Relaxed surfaces of CdAl2O4 (Fd-3m)

Miller indices refer to the conventional cell with roughly a = 8.4 Å. A slab's termination, or an adsorbate's site, needn't be the most stable one. Unless it was free, the lattice is the bulk crystal's, which may come from another functional.

A (100) slab with OH added as an adsorbate (16 Al, 8 Cd, 1 H and 33 O atoms, net moment 0.8 μB), relaxed in r2SCAN with the first 29 atoms held:
58
Lattice="8.3761 0 0 0 8.3761 0 0 0 22.7561" pbc="T T F"
Cd 1.047 7.329 6.204
O 8.042 0.334 6.545
O 2.428 5.948 6.545
O 1.82 2.296 6.796
O 0.274 3.986 6.796
O 6.08 6.556 6.796
O 4.39 8.102 6.796
Al 6.202 0.032 7.049
Al 8.344 2.174 7.049
Al 2.126 4.108 7.049
Al 4.268 6.25 7.049
O 6.426 1.95 7.161
O 4.044 4.332 7.161
Cd 3.137 1.043 7.773
Cd 7.333 5.239 7.773
O 6.543 0.119 8.914
O 8.257 1.833 8.914
O 2.213 4.449 8.914
O 3.927 6.163 8.914
Al 6.274 2.102 8.965
Al 4.196 4.18 8.965
O 4.34 2.246 9.149
O 6.13 4.036 9.149
Al 2.087 6.289 9.308
O 0.17 6.452 9.262
O 1.924 8.206 9.262
Al 0.007 8.369 9.308
Cd 1.047 3.141 10.128
Cd 5.235 7.329 10.128
O 6.169 2.258 10.929
Al 6.261 4.168 10.937
O 4.36 4.049 10.953
Al 4.217 2.103 11.068
O 1.904 6.446 11.12
O 0.148 8.242 11.133
O 3.987 0.165 11.235
Al 2.084 0.042 11.308
O 2.283 1.942 11.348
O 8.082 4.301 11.337
O 6.406 6.024 11.323
Al 8.365 6.308 11.271
Cd 3.201 5.28 12.364
Cd 7.364 1.191 12.468
O 4.245 1.946 12.943
O 8.195 6.145 13.1
Al 4.25 8.356 13.063
O 2.394 0.218 13.183
Al 8.341 4.296 13.17
Al 6.315 6.352 13.167
Al 2.268 2.083 13.314
O 1.781 3.985 13.25
O 4.481 6.506 13.446
O 6.07 8.178 13.355
O 0.33 2.465 13.576
O 6.507 4.484 13.657
Cd 4.867 3.422 14.367
O 3.022 2.476 15.054
H 2.434 2.977 15.624

A (100) slab with OH added as an adsorbate (16 Al, 8 Cd, 1 H and 33 O atoms, net moment 1 μB), relaxed in r2SCAN with the first 29 atoms held:
58
Lattice="8.3761 0 0 0 8.3761 0 0 0 22.7561" pbc="T T F"
Cd 1.047 7.329 6.204
O 8.042 0.334 6.545
O 2.428 5.948 6.545
O 1.82 2.296 6.796
O 0.274 3.986 6.796
O 6.08 6.556 6.796
O 4.39 8.102 6.796
Al 6.202 0.032 7.049
Al 8.344 2.174 7.049
Al 2.126 4.108 7.049
Al 4.268 6.25 7.049
O 6.426 1.95 7.161
O 4.044 4.332 7.161
Cd 3.137 1.043 7.773
Cd 7.333 5.239 7.773
O 6.543 0.119 8.914
O 8.257 1.833 8.914
O 2.213 4.449 8.914
O 3.927 6.163 8.914
Al 6.274 2.102 8.965
Al 4.196 4.18 8.965
O 4.34 2.246 9.149
O 6.13 4.036 9.149
Al 2.087 6.289 9.308
O 0.17 6.452 9.262
O 1.924 8.206 9.262
Al 0.007 8.369 9.308
Cd 1.047 3.141 10.128
Cd 5.235 7.329 10.128
O 6.17 2.225 10.942
Al 4.228 2.102 11.044
O 4.391 4.002 10.985
Al 6.294 4.158 11
O 1.916 6.453 11.142
O 0.143 8.258 11.105
O 4.006 0.194 11.241
O 2.28 1.852 11.22
O 6.44 6.05 11.235
Al 0.004 6.277 11.203
Al 2.084 8.345 11.193
O 8.151 4.335 11.373
Cd 7.344 1.154 12.492
Al 4.215 0.007 13.044
Al 2.13 2.108 13.014
O 8.173 6.274 13.027
Al 6.274 6.365 13.045
O 4.045 1.951 13.071
O 2.312 0.14 13.158
O 2.165 3.946 13.168
Cd 4.26 4.21 13.298
Al 8.287 4.26 13.335
O 6.395 4.503 13.322
O 5.99 8.138 13.316
O 0.374 2.455 13.4
O 4.31 6.485 13.419
Cd 1.971 6.282 13.653
O 0.578 4.796 14.97
H 8.334 5.316 15.487

A (100) slab with OH added as an adsorbate (16 Al, 8 Cd, 1 H and 33 O atoms, net moment 0.4 μB), relaxed in r2SCAN with the first 29 atoms held:
58
Lattice="8.3761 0 0 0 8.3761 0 0 0 22.7561" pbc="T T F"
Cd 1.047 7.329 6.204
O 8.042 0.334 6.545
O 2.428 5.948 6.545
O 1.82 2.296 6.796
O 0.274 3.986 6.796
O 6.08 6.556 6.796
O 4.39 8.102 6.796
Al 6.202 0.032 7.049
Al 8.344 2.174 7.049
Al 2.126 4.108 7.049
Al 4.268 6.25 7.049
O 6.426 1.95 7.161
O 4.044 4.332 7.161
Cd 3.137 1.043 7.773
Cd 7.333 5.239 7.773
O 6.543 0.119 8.914
O 8.257 1.833 8.914
O 2.213 4.449 8.914
O 3.927 6.163 8.914
Al 6.274 2.102 8.965
Al 4.196 4.18 8.965
O 4.34 2.246 9.149
O 6.13 4.036 9.149
Al 2.087 6.289 9.308
O 0.17 6.452 9.262
O 1.924 8.206 9.262
Al 0.007 8.369 9.308
Cd 1.047 3.141 10.128
Cd 5.235 7.329 10.128
O 6.146 2.248 10.934
O 4.337 4.048 10.937
Al 4.215 2.115 11.081
Al 6.253 4.163 11.05
O 1.928 6.434 11.124
O 0.156 8.219 11.125
O 4.005 0.185 11.256
O 2.28 1.907 11.26
O 8.161 4.358 11.27
O 6.451 6.07 11.27
Al 0.002 6.291 11.265
Al 2.092 8.371 11.275
Cd 7.316 1.131 12.434
Cd 3.202 5.218 12.427
O 4.085 1.988 13.033
Al 4.201 0.001 13.093
O 2.329 0.215 13.146
Al 2.145 2.072 13.1
Al 0.007 4.225 13.093
O 8.161 6.079 13.135
Al 6.296 6.339 13.091
O 6.422 4.315 13.162
O 0.277 2.403 13.428
O 1.853 3.909 13.351
O 4.481 6.517 13.413
O 6.027 8.17 13.352
Cd 5.183 3.278 14.484
O 4.15 2.52 16.022
H 4.301 2.962 16.862

A (100) slab (16 Al, 8 Cd and 32 O atoms), relaxed in r2SCAN with the first 29 atoms held:
56
Lattice="8.3761 0 0 0 8.3761 0 0 0 22.7561" pbc="T T F"
Cd 1.047 7.329 6.204
O 8.042 0.334 6.545
O 2.428 5.948 6.545
O 1.82 2.296 6.796
O 0.274 3.986 6.796
O 6.08 6.556 6.796
O 4.39 8.102 6.796
Al 6.202 0.032 7.049
Al 8.344 2.174 7.049
Al 2.126 4.108 7.049
Al 4.268 6.25 7.049
O 6.426 1.95 7.161
O 4.044 4.332 7.161
Cd 3.137 1.043 7.773
Cd 7.333 5.239 7.773
O 6.543 0.119 8.914
O 8.257 1.833 8.914
O 2.213 4.449 8.914
O 3.927 6.163 8.914
Al 6.274 2.102 8.965
Al 4.196 4.18 8.965
O 4.34 2.246 9.149
O 6.13 4.036 9.149
Al 2.087 6.289 9.308
O 0.17 6.452 9.262
O 1.924 8.206 9.262
Al 0.007 8.369 9.308
Cd 1.047 3.141 10.128
Cd 5.235 7.329 10.128
Al 6.276 4.182 10.946
Al 4.195 2.101 10.951
O 6.112 2.264 10.995
O 4.358 4.019 10.995
O 1.943 6.434 11.107
O 0.152 8.225 11.107
O 4.068 0.26 11.34
O 2.354 1.974 11.34
O 8.114 4.306 11.345
O 6.401 6.02 11.345
Al 0.009 6.29 11.291
Al 2.087 8.368 11.292
Cd 7.327 1.053 12.481
Cd 3.147 5.233 12.484
O 2.241 0.148 13.097
O 8.235 6.141 13.094
Al 2.016 2.064 13.204
Al 0.082 4.223 13.211
Al 6.319 6.365 13.21
Al 4.159 8.298 13.204
O 0.204 2.369 13.459
O 1.894 3.915 13.46
O 4.465 6.486 13.459
O 6.011 8.177 13.46
O 3.863 1.768 13.689
O 6.626 4.53 13.73
Cd 5.244 3.145 14.052

A (100) slab (16 Al, 8 Cd and 32 O atoms), relaxed in HSE06+D4 with the first 29 atoms held:
56
Lattice="8.3761 0 0 0 8.3761 0 0 0 22.7561" pbc="T T F"
Cd 1.047 7.329 6.204
O 8.042 0.334 6.545
O 2.428 5.948 6.545
O 1.82 2.296 6.796
O 0.274 3.986 6.796
O 6.08 6.556 6.796
O 4.39 8.102 6.796
Al 6.202 0.032 7.049
Al 8.344 2.174 7.049
Al 2.126 4.108 7.049
Al 4.268 6.25 7.049
O 6.426 1.95 7.161
O 4.044 4.332 7.161
Cd 3.137 1.043 7.773
Cd 7.333 5.239 7.773
O 6.543 0.119 8.914
O 8.257 1.833 8.914
O 2.213 4.449 8.914
O 3.927 6.163 8.914
Al 6.274 2.102 8.965
Al 4.196 4.18 8.965
O 4.34 2.246 9.149
O 6.13 4.036 9.149
Al 2.087 6.289 9.308
O 0.17 6.452 9.262
O 1.924 8.206 9.262
Al 0.007 8.369 9.308
Cd 1.047 3.141 10.128
Cd 5.235 7.329 10.128
Al 4.196 2.102 10.939
Al 6.274 4.18 10.939
O 6.111 2.266 10.987
O 4.36 4.017 10.987
O 1.939 6.437 11.093
O 0.155 8.221 11.093
O 4.062 0.26 11.302
O 2.354 1.968 11.302
O 8.116 4.314 11.302
O 6.408 6.022 11.302
Al 0.007 6.289 11.258
Al 2.087 8.369 11.258
Cd 7.333 1.043 12.444
Cd 3.137 5.239 12.444
O 2.244 0.15 13.059
Al 2.014 2.063 13.149
Al 0.08 4.22 13.149
O 8.226 6.132 13.059
Al 6.314 6.362 13.149
Al 4.157 8.296 13.149
O 0.204 2.37 13.397
O 1.89 3.912 13.397
O 4.464 6.486 13.397
O 6.006 8.172 13.397
O 3.866 1.772 13.621
O 6.604 4.51 13.621
Cd 5.235 3.141 13.987

A (100) slab with OH added as an adsorbate (16 Al, 8 Cd, 1 H and 33 O atoms, net moment 1 μB), relaxed in HSE06+D4 with the first 29 atoms held:
58
Lattice="8.3761 0 0 0 8.3761 0 0 0 22.7561" pbc="T T F"
Cd 1.047 7.329 6.204
O 8.042 0.334 6.545
O 2.428 5.948 6.545
O 1.82 2.296 6.796
O 0.274 3.986 6.796
O 6.08 6.556 6.796
O 4.39 8.102 6.796
Al 6.202 0.032 7.049
Al 8.344 2.174 7.049
Al 2.126 4.108 7.049
Al 4.268 6.25 7.049
O 6.426 1.95 7.161
O 4.044 4.332 7.161
Cd 3.137 1.043 7.773
Cd 7.333 5.239 7.773
O 6.543 0.119 8.914
O 8.257 1.833 8.914
O 2.213 4.449 8.914
O 3.927 6.163 8.914
Al 6.274 2.102 8.965
Al 4.196 4.18 8.965
O 4.34 2.246 9.149
O 6.13 4.036 9.149
Al 2.087 6.289 9.308
O 0.17 6.452 9.262
O 1.924 8.206 9.262
Al 0.007 8.369 9.308
Cd 1.047 3.141 10.128
Cd 5.235 7.329 10.128
O 6.171 2.264 10.923
O 4.36 4.044 10.95
Al 6.256 4.168 10.922
Al 4.221 2.1 11.039
O 1.899 6.446 11.11
O 0.154 8.244 11.122
O 3.985 0.17 11.2
Al 8.361 6.31 11.234
Al 2.089 0.04 11.268
O 2.287 1.94 11.326
O 8.076 4.306 11.304
O 6.41 6.022 11.287
Cd 3.184 5.269 12.319
Cd 7.366 1.182 12.416
O 4.247 1.936 12.907
Al 4.255 8.337 13.014
O 2.404 0.211 13.147
Al 8.313 4.318 13.122
O 8.181 6.151 13.065
Al 6.302 6.359 13.114
O 1.737 3.959 13.206
Al 2.301 2.062 13.262
O 6.069 8.181 13.304
O 4.474 6.494 13.38
O 0.347 2.483 13.543
O 6.497 4.474 13.598
Cd 4.891 3.392 14.316
O 3.03 2.502 14.997
H 2.43 3.009 15.546
